Relaxed structures from a DFT study of Ti in place of Al at the 180° domain wall on (10-10) in wurtzite AlN

They can include metastable forms and reference structures, such as a clean host or a free molecule. Learned potentials proposed many of the starting structures, and made any amorphous part.

The defect with the wall at one place (Al107N108Ti, charge +1), relaxed in r2SCAN+rVV10:
216
Lattice="9.9454 0 0 0 9.3111 0 -0.0006 1.5534 24.2525" pbc="T T T"
N 2.724 2.242 0.941
Al 4.644 2.242 0.945
N 7.697 2.242 0.941
Al 9.616 2.242 0.944
N 2.724 5.346 0.941
Al 4.644 5.346 0.945
N 7.697 5.346 0.941
Al 9.616 5.346 0.944
N 2.724 8.45 0.941
Al 4.644 8.45 0.945
N 7.697 8.45 0.941
Al 9.616 8.449 0.944
N 0.255 0.69 1.813
Al 2.142 0.69 1.8
N 5.227 0.69 1.815
Al 7.115 0.69 1.8
N 0.255 3.794 1.812
Al 2.142 3.794 1.8
N 5.227 3.794 1.814
Al 7.115 3.794 1.8
N 0.255 6.898 1.813
Al 2.142 6.898 1.8
N 5.227 6.898 1.815
Al 7.115 6.898 1.8
N 2.733 0.69 3.603
Al 4.628 0.69 3.603
N 7.706 0.69 3.603
Al 9.601 0.691 3.601
N 2.734 3.794 3.603
Al 4.628 3.794 3.602
N 7.706 3.794 3.603
Al 9.601 3.794 3.599
N 2.733 6.898 3.603
Al 4.628 6.898 3.603
N 7.706 6.898 3.603
Al 9.601 6.898 3.601
N 0.247 2.243 4.496
Al 2.146 2.243 4.488
N 5.219 2.242 4.499
Al 7.117 2.243 4.488
N 0.247 5.345 4.496
Al 2.146 5.345 4.488
N 5.219 5.346 4.499
Al 7.117 5.345 4.488
N 0.247 8.45 4.497
Al 2.146 8.45 4.488
N 5.219 8.45 4.499
Al 7.117 8.45 4.488
N 2.732 2.243 6.29
Al 4.629 2.244 6.282
N 7.705 2.243 6.29
Al 9.601 2.246 6.276
N 2.732 5.345 6.29
Al 4.629 5.345 6.282
N 7.705 5.345 6.29
Al 9.601 5.342 6.276
N 2.731 8.45 6.291
Al 4.628 8.45 6.283
N 7.704 8.45 6.291
Al 9.601 8.45 6.277
N 0.245 0.692 7.18
Al 2.144 0.692 7.171
N 5.216 0.691 7.187
Al 7.111 0.692 7.169
N 0.245 3.794 7.186
Al 2.143 3.794 7.176
N 5.217 3.794 7.188
Al 7.114 3.794 7.175
N 0.245 6.896 7.18
Al 2.144 6.896 7.171
N 5.216 6.898 7.187
Al 7.111 6.896 7.169
Al 9.592 0.718 8.946
Al 9.592 6.871 8.946
N 2.729 0.694 8.977
Al 4.629 0.697 8.97
N 7.701 0.691 8.977
N 2.728 3.794 8.979
Al 4.627 3.794 8.971
N 7.705 3.794 8.978
Al 9.601 3.794 8.966
N 2.729 6.895 8.977
Al 4.629 6.892 8.97
N 7.702 6.898 8.977
N 0.251 8.45 9.841
Al 2.174 8.45 9.85
Al 7.094 8.45 9.834
N 0.243 2.241 9.877
Al 2.142 2.245 9.864
N 5.214 2.243 9.876
Al 7.106 2.247 9.86
N 0.242 5.347 9.877
Al 2.142 5.344 9.864
N 5.214 5.346 9.876
Al 7.106 5.342 9.86
N 5.207 8.45 9.878
N 2.737 2.245 11.663
Al 4.627 2.249 11.67
N 7.71 2.242 11.661
Al 9.59 2.273 11.662
N 2.737 5.344 11.663
Al 4.627 5.34 11.67
N 7.71 5.347 11.661
Al 9.591 5.316 11.662
Al 4.621 8.45 11.673
Ti 9.635 8.45 11.678
N 2.713 8.45 11.667
N 7.705 8.45 11.663
N 0.238 3.794 12.543
Al 2.161 3.795 12.541
N 5.208 3.795 12.54
Al 7.123 3.795 12.537
N 5.196 6.899 12.54
Al 7.107 6.875 12.544
N 5.196 10.001 12.54
Al 7.107 10.025 12.544
N 0.246 6.867 12.561
Al 2.201 6.884 12.554
N 0.246 10.033 12.561
Al 2.201 10.017 12.554
Al 0.338 3.795 14.43
N 2.256 3.795 14.412
Al 5.31 3.795 14.425
N 7.232 3.795 14.408
N 2.262 6.898 14.418
Al 5.306 6.898 14.431
N 7.23 6.899 14.406
N 2.262 10.003 14.418
Al 5.307 10.002 14.431
N 7.23 10.002 14.406
Al 0.355 6.89 14.466
Al 0.355 10.01 14.466
Al 2.843 2.25 15.291
N 4.728 2.244 15.287
Al 7.809 2.245 15.284
N 9.698 2.246 15.292
Al 2.843 5.34 15.291
N 4.728 5.346 15.287
Al 7.809 5.345 15.284
N 9.698 5.343 15.292
Al 2.845 8.45 15.295
N 4.728 8.45 15.289
Al 7.808 8.45 15.283
N 9.701 8.45 15.286
Al 0.351 2.246 17.098
N 2.246 2.244 17.076
Al 5.325 2.244 17.091
N 7.219 2.243 17.073
Al 0.351 5.344 17.098
N 2.246 5.346 17.076
Al 5.325 5.346 17.091
N 7.219 5.347 17.073
Al 0.35 8.45 17.099
N 2.245 8.45 17.077
Al 5.326 8.45 17.093
N 7.221 8.45 17.072
Al 2.834 3.795 17.979
N 4.732 3.795 17.971
Al 7.804 3.795 17.976
N 9.703 3.795 17.975
Al 2.834 6.898 17.979
N 4.732 6.899 17.971
Al 7.805 6.898 17.976
N 9.704 6.898 17.972
Al 2.834 10.003 17.979
N 4.732 10.002 17.971
Al 7.805 10.003 17.976
N 9.704 10.003 17.972
Al 0.346 3.795 19.775
N 2.244 3.795 19.764
Al 5.319 3.795 19.772
N 7.216 3.795 19.763
Al 0.346 6.899 19.774
N 2.244 6.899 19.764
Al 5.319 6.899 19.772
N 7.217 6.899 19.762
Al 0.346 10.003 19.774
N 2.244 10.003 19.763
Al 5.319 10.003 19.772
N 7.217 10.003 19.762
Al 2.836 2.243 20.658
N 4.73 2.243 20.658
Al 7.808 2.243 20.657
N 9.703 2.243 20.659
Al 2.836 5.347 20.658
N 4.73 5.347 20.658
Al 7.808 5.347 20.657
N 9.703 5.347 20.659
Al 2.836 8.451 20.658
N 4.731 8.451 20.658
Al 7.808 8.451 20.657
N 9.703 8.451 20.658
N 2.237 2.243 22.448
N 7.209 2.243 22.447
N 2.237 5.347 22.448
N 7.209 5.347 22.447
N 2.237 8.451 22.447
N 7.209 8.451 22.447
Al 0.349 2.243 22.46
Al 5.322 2.243 22.46
Al 0.349 5.347 22.46
Al 5.322 5.347 22.46
Al 0.349 8.451 22.46
Al 5.322 8.451 22.46
Al 2.821 3.795 23.316
N 4.74 3.795 23.32
Al 7.793 3.795 23.315
N 9.713 3.795 23.32
Al 2.821 6.899 23.316
N 4.74 6.899 23.32
Al 7.793 6.899 23.315
N 9.713 6.899 23.32
Al 2.821 10.003 23.316
N 4.74 10.003 23.32
Al 7.793 10.003 23.315
N 9.713 10.002 23.32

The defect with the wall at one place (Al107N108Ti, charge +1), relaxed in r2SCAN+rVV10:
216
Lattice="9.9454 0 0 0 9.3111 0 -0.0006 1.5534 24.2525" pbc="T T T"
N 2.725 2.242 0.941
Al 4.645 2.242 0.945
N 7.698 2.242 0.941
Al 9.617 2.242 0.944
N 2.725 5.346 0.941
Al 4.645 5.346 0.945
N 7.698 5.346 0.941
Al 9.617 5.346 0.944
N 2.725 8.449 0.941
Al 4.645 8.449 0.945
N 7.698 8.449 0.941
Al 9.617 8.449 0.944
N 0.255 0.69 1.813
Al 2.143 0.69 1.8
N 5.228 0.69 1.814
Al 7.116 0.69 1.8
N 0.256 3.794 1.812
Al 2.143 3.794 1.799
N 5.228 3.794 1.814
Al 7.116 3.794 1.799
N 0.255 6.897 1.813
Al 2.143 6.898 1.8
N 5.228 6.898 1.815
Al 7.115 6.897 1.8
N 2.734 0.69 3.603
Al 4.629 0.69 3.603
N 7.707 0.69 3.603
Al 9.601 0.691 3.6
N 2.734 3.794 3.602
Al 4.629 3.794 3.602
N 7.707 3.794 3.603
Al 9.601 3.794 3.599
N 2.734 6.898 3.603
Al 4.629 6.898 3.603
N 7.707 6.898 3.603
Al 9.601 6.898 3.6
N 0.248 2.243 4.495
Al 2.147 2.243 4.488
N 5.22 2.242 4.499
Al 7.118 2.243 4.488
N 0.248 5.345 4.495
Al 2.147 5.345 4.488
N 5.22 5.346 4.499
Al 7.118 5.345 4.488
N 0.247 8.45 4.497
Al 2.146 8.45 4.488
N 5.22 8.45 4.499
Al 7.118 8.45 4.488
N 2.732 2.243 6.29
Al 4.629 2.244 6.282
N 7.705 2.243 6.291
Al 9.601 2.246 6.275
N 2.732 5.345 6.29
Al 4.629 5.345 6.282
N 7.705 5.345 6.291
Al 9.601 5.342 6.275
N 2.731 8.45 6.291
Al 4.628 8.45 6.282
N 7.704 8.45 6.291
Al 9.6 8.45 6.277
N 0.245 0.692 7.179
Al 2.144 0.692 7.171
N 5.216 0.69 7.187
Al 7.112 0.692 7.17
N 0.245 3.794 7.186
Al 2.143 3.794 7.176
N 5.217 3.794 7.188
Al 7.114 3.794 7.177
N 0.245 6.896 7.179
Al 2.144 6.896 7.171
N 5.216 6.898 7.187
Al 7.112 6.896 7.17
Al 9.591 0.719 8.944
Al 9.591 6.87 8.944
N 2.729 0.694 8.976
Al 4.628 0.697 8.969
N 7.701 0.691 8.978
N 2.727 3.794 8.978
Al 4.626 3.794 8.97
N 7.704 3.794 8.98
Al 9.599 3.794 8.965
N 2.729 6.895 8.976
Al 4.628 6.892 8.969
N 7.701 6.898 8.978
N 0.251 8.45 9.839
Al 7.097 8.45 9.841
N 0.241 2.241 9.877
Al 2.143 2.246 9.868
N 5.214 2.243 9.876
Al 7.107 2.246 9.867
N 0.241 5.347 9.877
Al 2.143 5.343 9.868
N 5.214 5.346 9.876
Al 7.107 5.342 9.867
Al 2.177 8.45 9.851
N 5.207 8.45 9.879
N 2.729 2.245 11.665
Al 4.629 2.248 11.665
N 7.701 2.242 11.666
Al 9.592 2.273 11.658
N 2.729 5.344 11.665
Al 4.629 5.341 11.665
N 7.701 5.347 11.666
Al 9.592 5.316 11.658
N 2.701 8.45 11.667
Al 4.622 8.45 11.669
Ti 9.639 8.45 11.67
N 7.707 8.45 11.667
N 0.245 3.794 12.569
Al 2.143 3.795 12.565
N 5.214 3.794 12.564
Al 7.105 3.795 12.565
N 0.254 6.867 12.585
Al 2.176 6.882 12.572
N 5.208 6.901 12.563
Al 7.095 6.874 12.575
N 0.253 10.033 12.585
Al 2.176 10.018 12.572
N 5.208 9.999 12.563
Al 7.095 10.026 12.575
N 2.738 3.795 14.352
Al 4.626 3.795 14.37
N 7.711 3.795 14.351
Al 9.598 3.795 14.376
N 2.739 6.898 14.357
Al 4.628 6.897 14.377
N 7.71 6.898 14.352
Al 9.59 6.889 14.413
N 2.739 10.003 14.357
Al 4.628 10.003 14.377
N 7.71 10.002 14.352
Al 9.59 10.011 14.413
N 0.239 2.248 15.235
Al 2.16 2.247 15.235
N 5.209 2.243 15.227
Al 7.125 2.248 15.233
N 0.239 5.341 15.235
Al 2.16 5.343 15.235
N 5.209 5.346 15.227
Al 7.126 5.341 15.233
N 0.238 8.45 15.228
Al 2.161 8.45 15.235
N 5.208 8.45 15.229
Al 7.122 8.45 15.233
Al 0.34 2.245 17.123
N 2.259 2.244 17.102
Al 5.309 2.243 17.116
N 7.23 2.243 17.099
Al 0.34 5.344 17.123
N 2.259 5.346 17.102
Al 5.309 5.347 17.116
N 7.23 5.347 17.1
Al 0.341 8.45 17.123
N 2.258 8.45 17.101
Al 5.309 8.45 17.118
N 7.231 8.45 17.098
Al 2.841 3.795 17.974
N 4.727 3.795 17.975
Al 7.811 3.795 17.972
N 9.699 3.795 17.978
Al 2.84 6.898 17.973
N 4.727 6.899 17.974
Al 7.811 6.898 17.971
N 9.699 6.898 17.974
Al 2.84 10.003 17.973
N 4.727 10.002 17.974
Al 7.811 10.003 17.971
N 9.699 10.002 17.974
Al 0.351 3.795 19.78
N 2.246 3.795 19.764
Al 5.323 3.795 19.777
N 7.219 3.795 19.763
Al 0.35 6.899 19.778
N 2.246 6.899 19.763
Al 5.323 6.899 19.777
N 7.219 6.899 19.762
Al 0.35 10.003 19.778
N 2.246 10.002 19.763
Al 5.323 10.003 19.777
N 7.219 10.002 19.762
Al 2.837 2.243 20.657
N 4.732 2.243 20.659
Al 7.809 2.243 20.656
N 9.705 2.243 20.659
Al 2.837 5.347 20.657
N 4.732 5.347 20.659
Al 7.809 5.347 20.656
N 9.705 5.347 20.659
Al 2.837 8.451 20.656
N 4.732 8.451 20.658
Al 7.809 8.451 20.656
N 9.705 8.451 20.658
N 2.239 2.243 22.448
N 7.211 2.243 22.447
N 2.239 5.347 22.448
N 7.211 5.347 22.447
N 2.239 8.451 22.447
N 7.211 8.451 22.447
Al 0.351 2.243 22.461
Al 5.324 2.243 22.461
Al 0.351 5.347 22.461
Al 5.324 5.347 22.461
Al 0.351 8.451 22.461
Al 5.324 8.451 22.461
Al 2.822 3.795 23.315
N 4.742 3.795 23.32
Al 7.794 3.795 23.315
N 9.714 3.795 23.32
Al 2.822 6.899 23.315
N 4.742 6.899 23.32
Al 7.794 6.899 23.315
N 9.714 6.899 23.32
Al 2.822 10.003 23.315
N 4.742 10.003 23.32
Al 7.794 10.003 23.315
N 9.714 10.002 23.32
